Crystal record: AuIn3As2S2 (P-4m2)

This crystal was built from AgIn3As2S2 (P-4m2; itself a constructed crystal) by replacing Ag by Au.

We optimised the atoms and lattice with plane-wave PBEsol in GPAW, keeping the symmetry. We then ran the hybrid HSE06 (VASP) on the result. For comparison we relaxed it with the machine-learned potential PET-MAD-S 1.6 and r2SCAN (VASP).

Computing times, on virtual CPUs of a shared Intel Xeon server
Method | k-points | One run
PBEsol (GPAW) | 6×6×2 | 76 s on 2 CPUs
r2SCAN (VASP) | 6×6×2 | not given
TPSSh (VASP) | 3×3×1 | not given
HSE06 (VASP) | 3×3×1 | not given
PET-MAD-S 1.6 | n/a | under 1 s on 1 CPU
One run is the wall time to compute the 8-atom cell from scratch, at fixed geometry with those k-points, plus any analysis of its bands, orbitals and charges, which differs between methods.

A machine-learned potential finds that this structure, once disturbed, distorts and gains at least 27 meV per atom. The formation energy's elemental references include the S8 molecule. A review of the runs doubts the band gap from TPSSh (VASP), as the run may have ended in a false, metastable or unconverged electronic or spin state.

The crystal is tetragonal (P-4m2). Its primitive cell in POSCAR format:
AuIn3As2S2
1.0
4.2179 0 0
0 4.2179 0
0 0 11.6212
S As Au In
2 2 1 3
Direct
0 0.5 0.8856
0.5 0 0.1144
0 0.5 0.3669
0.5 0 0.6331
0 0 0
0 0 0.5
0.5 0.5 0.235
0.5 0.5 0.765

Au has 4 S at 2.49 Å.

At 0 K, PBEsol finds a vibration that is very soft or unstable.

Property | Method and value
Band gap (eV) | PBEsol gives 0.00, HSE06 gives 0.21, r2SCAN gives 0.00
Formation energy (eV/atom) | PBEsol gives −0.234, PET-MAD-S 1.6 gives −0.372, r2SCAN gives −0.375
Volume per atom (Å³) | PBEsol gives 25.84, PET-MAD-S 1.6 gives 26.18, r2SCAN gives 26.27
Highest TO phonon at Γ (cm⁻¹) | PBEsol gives 284, PET-MAD-S 1.6 gives 285, r2SCAN gives 283

It has no band gap in PBEsol.